Relaxed structures from a DFT study of Fe on Nb's site at the coherent twin boundary on (112) in Nb (Im-3m)

They can include metastable forms and reference structures, such as a clean host or a free molecule. Learned potentials proposed many of the starting structures, and made any amorphous part.

A guest at one site (FeNb155, net moment 0.6 μB), relaxed in r2SCAN with the slip held:
156
Lattice="0 -9.3442 0 8.5832 4.6721 0 0 0 35.1298" pbc="T T T"
Nb 3.347 -7.054 0.69
Nb 0.504 -7.008 0.667
Nb 0.504 -2.336 0.667
Nb 3.347 -2.29 0.69
Nb 6.226 -2.344 0.673
Nb 6.226 2.344 0.673
Nb 2.412 -4.672 1.999
Nb 5.259 -4.672 1.993
Nb 8.184 -4.672 2.007
Fe 2.408 0 1.999
Nb 5.221 0 2
Nb 8.148 0 2.013
Nb 1.467 -7.056 3.319
Nb 1.467 -2.288 3.319
Nb 4.307 -2.331 3.344
Nb 7.172 -2.329 3.343
Nb 4.307 2.331 3.344
Nb 7.172 2.329 3.343
Nb 3.334 0 4.642
Nb 0.496 -4.672 4.692
Nb 3.342 -4.672 4.679
Nb 6.23 -4.672 4.693
Nb 0.501 0 4.69
Nb 6.215 0 4.69
Nb 2.381 -7.012 6.025
Nb 2.381 -2.333 6.025
Nb 5.236 -2.327 6.025
Nb 8.107 -2.337 6.023
Nb 5.236 2.327 6.025
Nb 8.107 2.337 6.023
Nb 4.292 -4.672 7.348
Nb 1.441 0 7.341
Nb 1.433 -4.672 7.353
Nb 7.152 -4.672 7.364
Nb 4.297 0 7.353
Nb 7.16 0 7.359
Nb 0.596 -7.01 8.734
Nb 3.457 -7.01 8.736
Nb 0.596 -2.335 8.734
Nb 3.457 -2.334 8.736
Nb 6.314 -2.337 8.736
Nb 6.314 2.337 8.736
Nb 2.027 -4.672 10.103
Nb 4.888 -4.672 10.1
Nb 7.749 -4.672 10.102
Nb 2.029 0 10.099
Nb 4.894 0 10.104
Nb 7.753 0 10.101
Nb 0.01 -7.009 11.485
Nb 2.872 -7.009 11.485
Nb 0.01 -2.335 11.485
Nb 2.872 -2.335 11.485
Nb 5.733 -2.337 11.487
Nb 5.733 2.337 11.487
Nb 0.954 -4.672 12.811
Nb 3.815 -4.672 12.811
Nb 6.677 -4.672 12.812
Nb 0.956 0 12.81
Nb 3.816 0 12.813
Nb 6.677 0 12.813
Nb 1.93 -7.008 14.157
Nb 1.93 -2.336 14.157
Nb 4.79 -2.336 14.158
Nb 7.652 -2.336 14.158
Nb 4.79 2.336 14.158
Nb 7.652 2.336 14.158
Nb 0.025 -4.672 15.514
Nb 2.886 -4.672 15.514
Nb 5.748 -4.672 15.514
Nb 0.026 0 15.514
Nb 2.886 0 15.515
Nb 5.748 0 15.515
Nb 0.982 -7.008 16.87
Nb 3.842 -7.008 16.87
Nb 0.982 -2.336 16.87
Nb 3.842 -2.336 16.87
Nb 6.704 -2.336 16.871
Nb 6.704 2.336 16.871
Nb 1.929 -4.672 18.219
Nb 4.79 -4.672 18.219
Nb 7.651 -4.672 18.219
Nb 1.929 0 18.22
Nb 4.79 0 18.219
Nb 7.651 0 18.219
Nb 0.015 -7.008 19.568
Nb 2.876 -7.008 19.568
Nb 0.015 -2.336 19.568
Nb 2.876 -2.336 19.568
Nb 5.737 -2.336 19.568
Nb 5.737 2.336 19.568
Nb 0.972 -4.672 20.924
Nb 3.832 -4.672 20.924
Nb 6.693 -4.672 20.924
Nb 0.971 0 20.924
Nb 3.832 0 20.924
Nb 6.693 0 20.924
Nb 1.928 -7.008 22.28
Nb 1.928 -2.336 22.28
Nb 4.789 -2.336 22.281
Nb 7.65 -2.336 22.281
Nb 4.789 2.336 22.281
Nb 7.65 2.336 22.281
Nb 0.041 -4.672 23.627
Nb 2.902 -4.672 23.628
Nb 5.763 -4.672 23.627
Nb 0.04 0 23.627
Nb 2.902 0 23.627
Nb 5.763 0 23.627
Nb 0.985 -7.008 24.953
Nb 3.846 -7.009 24.953
Nb 0.985 -2.336 24.953
Nb 3.846 -2.336 24.953
Nb 6.707 -2.336 24.953
Nb 6.707 2.336 24.953
Nb 1.828 -4.672 26.337
Nb 4.688 -4.672 26.337
Nb 7.549 -4.672 26.337
Nb 1.827 0 26.333
Nb 4.689 0 26.337
Nb 7.55 0 26.335
Nb 0.397 -7.007 27.7
Nb 3.258 -7.009 27.703
Nb 0.397 -2.337 27.7
Nb 3.258 -2.335 27.703
Nb 6.118 -2.335 27.703
Nb 6.118 2.335 27.703
Nb 2.419 -4.672 29.087
Nb 5.278 -4.672 29.086
Nb 8.138 -4.672 29.089
Nb 2.416 0 29.087
Nb 5.28 0 29.089
Nb 8.142 0 29.086
Nb 1.474 -7.01 30.411
Nb 1.474 -2.334 30.411
Nb 4.336 -2.335 30.415
Nb 7.201 -2.335 30.411
Nb 4.336 2.335 30.415
Nb 7.201 2.335 30.411
Nb 6.227 0 31.746
Nb 0.508 -4.672 31.762
Nb 3.367 -4.672 31.759
Nb 6.223 -4.672 31.755
Nb 0.501 0 31.76
Nb 3.358 0 31.768
Nb 2.406 -7.01 33.114
Nb 2.406 -2.334 33.114
Nb 5.264 -2.332 33.122
Nb 8.134 -2.347 33.114
Nb 5.264 2.332 33.122
Nb 8.134 2.347 33.114
Nb 1.463 -4.672 34.47
Nb 4.31 -4.672 34.456
Nb 7.176 -4.672 34.458
Nb 1.474 0 34.515
Nb 4.305 0 34.463
Nb 7.154 0 34.459

A guest at one site (FeNb155, net moment 1.1 μB), relaxed in r2SCAN with the slip held:
156
Lattice="0 -9.3442 0 8.5832 4.6721 0 0 0 35.1298" pbc="T T T"
Nb 0.504 -7.008 0.677
Nb 3.365 -7.008 0.678
Nb 0.509 -2.336 0.676
Nb 3.365 -2.336 0.676
Nb 6.225 -2.336 0.674
Nb 6.231 2.336 0.673
Nb 2.417 -4.674 2.026
Nb 5.284 -4.674 2.019
Nb 8.142 -4.671 2.02
Nb 2.417 0.002 2.026
Nb 5.284 0.002 2.019
Nb 8.142 -0.001 2.02
Nb 1.451 -7.008 3.388
Nb 1.466 -2.336 3.384
Nb 4.325 -2.336 3.374
Nb 7.177 -2.336 3.375
Nb 4.323 2.336 3.365
Nb 7.186 2.336 3.377
Nb 0.499 -4.672 4.735
Nb 3.358 -4.675 4.74
Nb 6.221 -4.669 4.73
Nb 0.499 0 4.735
Nb 3.358 0.003 4.74
Nb 6.221 -0.004 4.73
Nb 2.383 -7.008 6.081
Nb 2.394 -2.336 6.065
Nb 5.247 -2.336 6.067
Nb 8.113 -2.336 6.103
Nb 5.227 2.336 6.067
Nb 8.121 2.336 6.074
Nb 1.41 -4.708 7.404
Nb 4.288 -4.679 7.401
Nb 7.152 -4.693 7.381
Nb 1.41 0.036 7.404
Nb 4.288 0.007 7.401
Nb 7.152 0.021 7.381
Fe 0.57 -7.008 8.708
Nb 3.366 -7.008 8.761
Nb 0.588 -2.336 8.768
Nb 3.441 -2.336 8.763
Nb 6.373 -2.336 8.752
Nb 6.308 2.336 8.764
Nb 2.016 -4.715 10.096
Nb 4.89 -4.672 10.108
Nb 7.761 -4.631 10.085
Nb 2.016 0.043 10.096
Nb 4.89 0 10.108
Nb 7.761 -0.041 10.085
Nb 0.036 -7.008 11.415
Nb 2.903 -7.008 11.522
Nb 0.017 -2.336 11.476
Nb 2.871 -2.336 11.485
Nb 5.737 -2.336 11.47
Nb 5.746 2.336 11.499
Nb 0.953 -4.69 12.791
Nb 3.822 -4.665 12.811
Nb 6.691 -4.655 12.802
Nb 0.953 0.018 12.791
Nb 3.822 -0.007 12.811
Nb 6.691 -0.017 12.802
Nb 1.929 -7.008 14.148
Nb 1.931 -2.336 14.139
Nb 7.665 2.336 14.142
Nb 4.791 -2.336 14.157
Nb 7.652 -2.336 14.157
Nb 4.809 2.336 14.162
Nb 0.029 -4.678 15.499
Nb 2.891 -4.672 15.501
Nb 5.756 -4.667 15.51
Nb 0.029 0.005 15.499
Nb 2.891 0 15.501
Nb 5.756 -0.005 15.51
Nb 0.985 -7.008 16.856
Nb 3.853 -7.008 16.861
Nb 0.981 -2.336 16.852
Nb 3.837 -2.336 16.862
Nb 6.698 -2.336 16.867
Nb 6.709 2.336 16.856
Nb 1.928 -4.673 18.204
Nb 4.789 -4.673 18.212
Nb 7.651 -4.672 18.21
Nb 1.928 0.001 18.204
Nb 4.789 0.001 18.212
Nb 7.651 -0.001 18.21
Nb 0.015 -7.008 19.556
Nb 2.875 -7.008 19.552
Nb 0.011 -2.336 19.555
Nb 2.871 -2.336 19.554
Nb 5.734 -2.336 19.559
Nb 5.737 2.336 19.56
Nb 0.966 -4.672 20.91
Nb 3.826 -4.673 20.913
Nb 6.689 -4.672 20.915
Nb 0.966 0 20.91
Nb 3.826 0.001 20.913
Nb 6.689 0 20.915
Nb 1.923 -7.008 22.267
Nb 1.921 -2.336 22.266
Nb 4.783 -2.336 22.268
Nb 7.646 -2.336 22.269
Nb 4.782 2.336 22.271
Nb 7.644 2.336 22.27
Nb 0.036 -4.672 23.614
Nb 2.896 -4.672 23.613
Nb 5.757 -4.672 23.615
Nb 0.036 0 23.614
Nb 2.896 0 23.613
Nb 5.757 0 23.615
Nb 0.979 -7.008 24.939
Nb 3.839 -7.008 24.939
Nb 0.979 -2.336 24.939
Nb 3.84 -2.336 24.938
Nb 6.701 -2.336 24.94
Nb 6.701 2.336 24.941
Nb 1.821 -4.672 26.323
Nb 4.682 -4.672 26.323
Nb 7.543 -4.672 26.323
Nb 1.821 0 26.323
Nb 4.682 0 26.323
Nb 7.543 0 26.323
Nb 0.394 -7.008 27.688
Nb 3.256 -7.008 27.689
Nb 0.395 -2.336 27.689
Nb 3.257 -2.336 27.69
Nb 6.117 -2.336 27.69
Nb 6.117 2.336 27.689
Nb 2.416 -4.672 29.072
Nb 5.277 -4.672 29.072
Nb 8.139 -4.672 29.072
Nb 2.416 0 29.072
Nb 5.277 0 29.072
Nb 8.139 0 29.072
Nb 1.474 -7.008 30.397
Nb 1.473 -2.336 30.398
Nb 4.335 -2.336 30.399
Nb 7.196 -2.336 30.397
Nb 4.335 2.336 30.398
Nb 7.196 2.336 30.397
Nb 0.501 -4.672 31.745
Nb 3.362 -4.672 31.745
Nb 6.223 -4.672 31.743
Nb 0.501 0 31.745
Nb 3.362 0 31.745
Nb 6.223 0 31.743
Nb 2.408 -7.008 33.102
Nb 2.408 -2.336 33.102
Nb 5.267 -2.336 33.1
Nb 8.129 -2.336 33.099
Nb 5.269 2.336 33.098
Nb 8.131 2.336 33.099
Nb 1.452 -4.673 34.458
Nb 4.312 -4.673 34.456
Nb 7.175 -4.673 34.453
Nb 1.452 0.001 34.458
Nb 4.312 0.001 34.456
Nb 7.175 0.001 34.453

A guest at one site (FeNb155, net moment 1 μB), relaxed in r2SCAN with the slip held:
156
Lattice="0 -9.3442 0 8.5832 4.6721 0 0 0 35.1298" pbc="T T T"
Nb 0.498 -7.008 0.672
Nb 3.36 -7.009 0.675
Nb 0.498 -2.337 0.672
Nb 3.36 -2.336 0.675
Nb 6.223 -2.333 0.678
Nb 6.223 2.333 0.678
Nb 2.423 -4.672 2.022
Nb 5.279 -4.672 2.02
Nb 8.137 -4.672 2.022
Nb 2.411 0 2.03
Nb 5.281 0 2.016
Nb 8.141 0 2.031
Nb 1.461 -7.006 3.372
Nb 1.461 -2.338 3.372
Nb 4.323 -2.336 3.389
Nb 7.19 -2.345 3.388
Nb 4.323 2.336 3.389
Nb 7.19 2.345 3.388
Nb 0.518 -4.672 4.735
Nb 3.376 -4.672 4.722
Nb 6.242 -4.672 4.73
Nb 3.358 0 4.725
Nb 6.206 0 4.735
Nb 0.529 0 4.75
Nb 2.384 -7.039 6.07
Nb 2.384 -2.306 6.07
Nb 5.262 -2.347 6.078
Nb 8.125 -2.336 6.061
Nb 5.262 2.347 6.078
Nb 8.125 2.335 6.061
Fe 1.463 0 7.313
Nb 1.452 -4.672 7.376
Nb 4.297 -4.672 7.374
Nb 7.252 -4.672 7.401
Nb 4.246 0 7.382
Nb 7.179 0 7.383
Nb 0.609 -7.057 8.712
Nb 0.609 -2.287 8.712
Nb 3.445 -7.012 8.757
Nb 3.445 -2.333 8.757
Nb 6.314 -2.334 8.756
Nb 6.314 2.334 8.756
Nb 1.972 0 10.035
Nb 2.01 -4.672 10.092
Nb 4.866 -4.672 10.129
Nb 4.884 0 10.094
Nb 7.758 0 10.104
Nb 7.675 -4.672 10.153
Nb 2.849 -7.038 11.474
Nb 2.849 -2.306 11.474
Nb 5.715 -2.329 11.494
Nb 8.579 -2.341 11.468
Nb 5.715 2.329 11.494
Nb 8.579 2.341 11.468
Nb 0.951 -4.672 12.799
Nb 3.803 -4.672 12.811
Nb 6.656 -4.672 12.828
Nb 0.946 0 12.79
Nb 3.812 0 12.8
Nb 6.677 0 12.819
Nb 1.928 -7.015 14.143
Nb 1.928 -2.329 14.143
Nb 4.785 -2.329 14.153
Nb 7.652 -2.335 14.156
Nb 4.785 2.329 14.153
Nb 7.652 2.335 14.156
Nb 0.03 -4.672 15.503
Nb 2.89 -4.672 15.496
Nb 5.751 -4.672 15.51
Nb 0.028 0 15.509
Nb 2.886 0 15.503
Nb 5.75 0 15.514
Nb 0.988 -7.009 16.859
Nb 3.847 -7.009 16.86
Nb 0.988 -2.336 16.859
Nb 3.847 -2.335 16.86
Nb 6.711 -2.336 16.867
Nb 6.711 2.336 16.867
Nb 1.938 -4.672 18.203
Nb 4.798 -4.672 18.209
Nb 7.659 -4.672 18.215
Nb 1.936 0 18.209
Nb 4.798 0 18.211
Nb 7.661 0 18.211
Nb 0.026 -7.007 19.56
Nb 2.885 -7.007 19.554
Nb 0.026 -2.337 19.56
Nb 2.885 -2.337 19.554
Nb 5.747 -2.336 19.558
Nb 5.747 2.336 19.558
Nb 0.981 -4.672 20.913
Nb 3.841 -4.672 20.911
Nb 6.703 -4.672 20.915
Nb 0.981 0 20.915
Nb 3.842 0 20.912
Nb 6.703 0 20.915
Nb 1.936 -7.008 22.268
Nb 1.936 -2.336 22.268
Nb 4.797 -2.336 22.268
Nb 7.659 -2.336 22.272
Nb 4.797 2.336 22.268
Nb 7.659 2.336 22.272
Nb 0.048 -4.672 23.617
Nb 2.909 -4.672 23.614
Nb 5.77 -4.672 23.615
Nb 0.049 0 23.616
Nb 2.909 0 23.614
Nb 5.769 0 23.616
Nb 0.99 -7.008 24.943
Nb 3.852 -7.008 24.941
Nb 0.99 -2.337 24.943
Nb 3.852 -2.336 24.941
Nb 6.712 -2.336 24.943
Nb 6.712 2.336 24.943
Nb 1.829 -4.672 26.324
Nb 4.689 -4.672 26.323
Nb 7.551 -4.672 26.325
Nb 1.828 0 26.324
Nb 4.689 0 26.324
Nb 7.551 0 26.324
Nb 0.389 -7.009 27.69
Nb 3.249 -7.008 27.689
Nb 0.389 -2.336 27.69
Nb 3.249 -2.336 27.689
Nb 6.109 -2.336 27.689
Nb 6.109 2.336 27.689
Nb 2.406 -4.672 29.074
Nb 5.267 -4.672 29.076
Nb 8.128 -4.672 29.075
Nb 2.406 0 29.072
Nb 5.268 0 29.074
Nb 8.129 0 29.074
Nb 1.462 -7.008 30.4
Nb 1.462 -2.336 30.4
Nb 4.324 -2.336 30.399
Nb 7.184 -2.336 30.399
Nb 4.324 2.336 30.399
Nb 7.184 2.336 30.399
Nb 0.488 -4.672 31.746
Nb 3.351 -4.672 31.744
Nb 6.211 -4.672 31.747
Nb 0.488 0 31.744
Nb 3.351 0 31.744
Nb 6.21 0 31.745
Nb 2.394 -7.009 33.099
Nb 2.394 -2.335 33.099
Nb 5.255 -2.335 33.101
Nb 8.117 -2.335 33.101
Nb 5.255 2.335 33.101
Nb 8.117 2.335 33.101
Nb 1.446 -4.672 34.456
Nb 4.305 -4.672 34.458
Nb 7.163 -4.672 34.461
Nb 1.442 0 34.457
Nb 4.303 0 34.46
Nb 7.165 0 34.46

A guest at one site (FeNb155, net moment 0.7 μB), relaxed in r2SCAN with the slip held:
156
Lattice="0 -9.3442 0 8.5832 4.6721 0 0 0 35.1298" pbc="T T T"
Nb 0.505 -7.008 0.68
Nb 3.36 -7.008 0.688
Nb 0.51 -2.336 0.685
Nb 3.37 -2.336 0.681
Nb 6.227 -2.336 0.676
Nb 6.231 2.336 0.664
Nb 2.418 -4.673 2.027
Nb 5.276 -4.676 2.032
Nb 8.148 -4.662 2.028
Nb 2.418 0.001 2.027
Nb 5.276 0.004 2.032
Nb 8.148 -0.01 2.028
Nb 1.483 -7.008 3.421
Nb 1.466 -2.336 3.388
Nb 4.319 -2.336 3.366
Nb 7.186 -2.336 3.374
Nb 4.31 2.336 3.37
Nb 7.161 2.336 3.372
Nb 0.503 -4.677 4.72
Nb 3.345 -4.714 4.737
Nb 6.225 -4.667 4.723
Nb 0.503 0.004 4.72
Nb 3.345 0.042 4.737
Nb 6.225 -0.005 4.723
Nb 5.233 -2.336 6.036
Nb 8.154 -2.336 6.05
Fe 2.389 -7.008 6.053
Nb 2.385 -2.336 6.054
Nb 5.196 2.336 6.05
Nb 8.117 2.336 6.065
Nb 1.446 -4.705 7.34
Nb 1.446 0.033 7.34
Nb 4.281 -4.687 7.367
Nb 7.151 -4.68 7.367
Nb 4.281 0.015 7.367
Nb 7.151 0.008 7.367
Nb 0.591 -7.008 8.73
Nb 3.417 -7.008 8.693
Nb 3.442 -2.336 8.731
Nb 6.327 -2.336 8.73
Nb 6.287 2.336 8.744
Nb 0.582 -2.336 8.754
Nb 2.025 -4.679 10.095
Nb 4.883 -4.671 10.089
Nb 7.752 -4.67 10.097
Nb 2.025 0.007 10.095
Nb 4.883 -0.001 10.089
Nb 7.752 -0.002 10.097
Nb 0.014 -7.008 11.488
Nb 2.871 -7.008 11.476
Nb 0.009 -2.336 11.482
Nb 2.873 -2.336 11.476
Nb 5.737 -2.336 11.479
Nb 5.732 2.336 11.488
Nb 0.956 -4.674 12.809
Nb 3.817 -4.673 12.804
Nb 6.678 -4.668 12.806
Nb 0.956 0.002 12.809
Nb 3.817 0.001 12.804
Nb 6.678 -0.005 12.806
Nb 1.931 -2.336 14.15
Nb 4.791 -2.336 14.149
Nb 4.793 2.336 14.15
Nb 7.653 2.336 14.15
Nb 1.934 -7.008 14.151
Nb 7.652 -2.336 14.155
Nb 0.028 -4.673 15.509
Nb 2.889 -4.672 15.507
Nb 5.749 -4.672 15.506
Nb 0.028 0.001 15.509
Nb 2.889 0 15.507
Nb 5.749 0 15.506
Nb 0.984 -7.008 16.865
Nb 3.846 -7.008 16.863
Nb 0.983 -2.336 16.863
Nb 3.844 -2.336 16.863
Nb 6.705 -2.336 16.865
Nb 6.706 2.336 16.864
Nb 1.93 -4.672 18.212
Nb 4.791 -4.672 18.211
Nb 7.652 -4.672 18.212
Nb 1.93 0 18.212
Nb 4.791 0 18.211
Nb 7.652 0 18.212
Nb 0.016 -7.008 19.561
Nb 2.877 -7.008 19.561
Nb 0.016 -2.336 19.561
Nb 2.876 -2.336 19.561
Nb 5.737 -2.336 19.561
Nb 5.737 2.336 19.559
Nb 0.971 -4.672 20.917
Nb 3.832 -4.672 20.917
Nb 6.693 -4.672 20.916
Nb 0.971 0 20.917
Nb 3.832 0 20.917
Nb 6.693 0 20.916
Nb 1.927 -7.008 22.272
Nb 1.927 -2.336 22.273
Nb 4.788 -2.336 22.272
Nb 7.65 -2.336 22.272
Nb 4.788 2.336 22.273
Nb 7.649 2.336 22.273
Nb 0.039 -4.672 23.619
Nb 2.9 -4.672 23.619
Nb 5.762 -4.672 23.619
Nb 0.039 0 23.619
Nb 2.9 0 23.619
Nb 5.762 0 23.619
Nb 0.982 -7.008 24.944
Nb 3.843 -7.008 24.945
Nb 0.983 -2.336 24.945
Nb 3.844 -2.336 24.945
Nb 6.704 -2.336 24.944
Nb 6.705 2.336 24.945
Nb 1.825 -4.673 26.328
Nb 4.686 -4.672 26.328
Nb 7.547 -4.672 26.328
Nb 1.825 0.001 26.328
Nb 4.686 -0.001 26.328
Nb 7.547 0 26.328
Nb 0.394 -7.008 27.694
Nb 3.255 -7.008 27.692
Nb 0.395 -2.336 27.693
Nb 3.255 -2.336 27.694
Nb 6.117 -2.336 27.695
Nb 6.117 2.336 27.694
Nb 2.415 -4.672 29.078
Nb 5.276 -4.672 29.077
Nb 8.137 -4.672 29.077
Nb 2.415 0 29.078
Nb 5.276 0 29.077
Nb 8.137 0 29.077
Nb 1.472 -7.008 30.401
Nb 1.472 -2.336 30.403
Nb 4.333 -2.336 30.403
Nb 7.195 -2.336 30.403
Nb 4.334 2.336 30.403
Nb 7.195 2.336 30.402
Nb 0.5 -4.671 31.748
Nb 6.221 -4.673 31.749
Nb 0.5 -0.001 31.748
Nb 6.221 0.001 31.749
Nb 3.36 -4.673 31.75
Nb 3.36 0 31.75
Nb 2.404 -7.008 33.108
Nb 2.409 -2.336 33.107
Nb 5.267 -2.336 33.105
Nb 8.126 -2.336 33.107
Nb 5.268 2.336 33.106
Nb 8.131 2.336 33.105
Nb 1.45 -4.674 34.462
Nb 4.311 -4.673 34.464
Nb 7.177 -4.674 34.46
Nb 1.45 0.002 34.462
Nb 4.311 0.001 34.464
Nb 7.177 0.002 34.46

A guest at one site (FeNb155, net moment 0.5 μB), relaxed in r2SCAN with the slip held:
156
Lattice="0 -9.3442 0 8.5832 4.6721 0 0 0 35.1298" pbc="T T T"
Nb 3.346 -2.336 0.646
Fe 0.498 -7.008 0.657
Nb 3.309 -7.008 0.654
Nb 0.498 -2.336 0.657
Nb 6.27 -2.336 0.659
Nb 6.233 2.336 0.668
Nb 2.403 -4.673 1.988
Nb 5.266 -4.681 1.988
Nb 8.147 -4.624 1.969
Nb 2.403 0.001 1.988
Nb 5.266 0.009 1.988
Nb 8.147 -0.048 1.969
Nb 1.426 -7.008 3.284
Nb 1.439 -2.336 3.327
Nb 4.327 -2.336 3.338
Nb 7.179 -2.336 3.335
Nb 4.308 2.336 3.339
Nb 7.175 2.336 3.34
Nb 0.494 -4.674 4.682
Nb 3.348 -4.682 4.681
Nb 6.219 -4.67 4.677
Nb 0.494 0.001 4.682
Nb 3.348 0.01 4.681
Nb 6.219 -0.002 4.677
Nb 2.379 -7.008 6.027
Nb 2.376 -2.336 6.027
Nb 5.237 -2.336 6.04
Nb 8.106 -2.336 6.019
Nb 5.242 2.336 6.032
Nb 8.099 2.336 6.028
Nb 1.439 -4.673 7.355
Nb 4.296 -4.671 7.357
Nb 7.161 -4.672 7.353
Nb 1.439 0.001 7.355
Nb 4.296 -0.001 7.357
Nb 7.161 0 7.353
Nb 0.599 -7.008 8.735
Nb 3.459 -7.008 8.736
Nb 0.594 -2.336 8.737
Nb 3.455 -2.336 8.738
Nb 6.317 -2.336 8.736
Nb 6.318 2.336 8.738
Nb 2.029 -4.672 10.105
Nb 4.892 -4.672 10.105
Nb 7.752 -4.671 10.103
Nb 2.029 0 10.105
Nb 4.892 0 10.105
Nb 7.752 -0.001 10.103
Nb 0.012 -7.008 11.487
Nb 2.873 -7.008 11.488
Nb 0.01 -2.336 11.487
Nb 2.872 -2.336 11.488
Nb 5.734 -2.336 11.488
Nb 5.733 2.336 11.489
Nb 0.955 -4.672 12.814
Nb 3.816 -4.672 12.815
Nb 6.677 -4.672 12.814
Nb 0.955 0 12.814
Nb 3.816 0 12.815
Nb 6.677 0 12.814
Nb 1.93 -7.008 14.16
Nb 1.929 -2.336 14.16
Nb 4.79 -2.336 14.161
Nb 7.652 -2.336 14.161
Nb 4.79 2.336 14.161
Nb 7.652 2.336 14.16
Nb 0.025 -4.672 15.517
Nb 2.886 -4.672 15.517
Nb 5.747 -4.672 15.517
Nb 0.025 0 15.517
Nb 2.886 0 15.517
Nb 5.747 0 15.517
Nb 0.981 -7.008 16.873
Nb 3.843 -7.008 16.874
Nb 0.981 -2.336 16.872
Nb 3.842 -2.336 16.873
Nb 6.703 -2.336 16.873
Nb 6.703 2.336 16.873
Nb 1.929 -4.672 18.222
Nb 4.79 -4.672 18.222
Nb 7.651 -4.672 18.222
Nb 1.929 0 18.222
Nb 4.79 0 18.222
Nb 7.651 0 18.222
Nb 0.015 -7.008 19.57
Nb 2.876 -7.008 19.57
Nb 0.015 -2.336 19.571
Nb 2.876 -2.336 19.571
Nb 5.737 -2.336 19.57
Nb 5.737 2.336 19.571
Nb 0.971 -4.672 20.927
Nb 3.832 -4.672 20.927
Nb 6.693 -4.672 20.927
Nb 0.971 0 20.927
Nb 3.832 0 20.927
Nb 6.693 0 20.927
Nb 1.927 -7.008 22.283
Nb 1.927 -2.336 22.284
Nb 4.789 -2.336 22.282
Nb 7.65 -2.336 22.283
Nb 4.789 2.336 22.283
Nb 7.65 2.336 22.284
Nb 0.041 -4.672 23.63
Nb 2.902 -4.672 23.63
Nb 5.763 -4.672 23.629
Nb 0.041 0 23.63
Nb 2.902 0 23.63
Nb 5.763 0 23.629
Nb 0.984 -7.008 24.956
Nb 3.845 -7.008 24.956
Nb 0.986 -2.336 24.956
Nb 3.846 -2.336 24.954
Nb 6.706 -2.336 24.956
Nb 6.707 2.336 24.956
Nb 1.827 -4.673 26.34
Nb 4.687 -4.672 26.339
Nb 7.55 -4.672 26.339
Nb 1.827 0.001 26.34
Nb 4.687 0 26.339
Nb 7.55 0 26.339
Nb 0.397 -7.008 27.709
Nb 3.262 -7.008 27.707
Nb 0.402 -2.336 27.707
Nb 3.261 -2.336 27.705
Nb 6.12 -2.336 27.708
Nb 6.124 2.336 27.706
Nb 2.418 -4.672 29.091
Nb 5.283 -4.673 29.087
Nb 8.14 -4.671 29.088
Nb 2.418 0 29.091
Nb 5.283 0.001 29.087
Nb 8.14 -0.001 29.088
Nb 1.473 -7.008 30.425
Nb 1.481 -2.336 30.416
Nb 4.337 -2.336 30.411
Nb 7.201 -2.336 30.417
Nb 4.342 2.336 30.404
Nb 7.203 2.336 30.417
Nb 0.502 -4.674 31.762
Nb 3.36 -4.674 31.767
Nb 6.231 -4.662 31.762
Nb 0.502 0.001 31.762
Nb 3.36 0.002 31.767
Nb 6.231 -0.01 31.762
Nb 2.4 -7.008 33.109
Nb 2.404 -2.336 33.103
Nb 5.271 -2.336 33.105
Nb 5.252 2.336 33.106
Nb 8.14 2.336 33.116
Nb 8.153 -2.336 33.16
Nb 1.433 -4.72 34.475
Nb 4.313 -4.663 34.456
Nb 7.177 -4.672 34.456
Nb 1.433 0.048 34.475
Nb 4.313 -0.009 34.456
Nb 7.177 -0.001 34.456
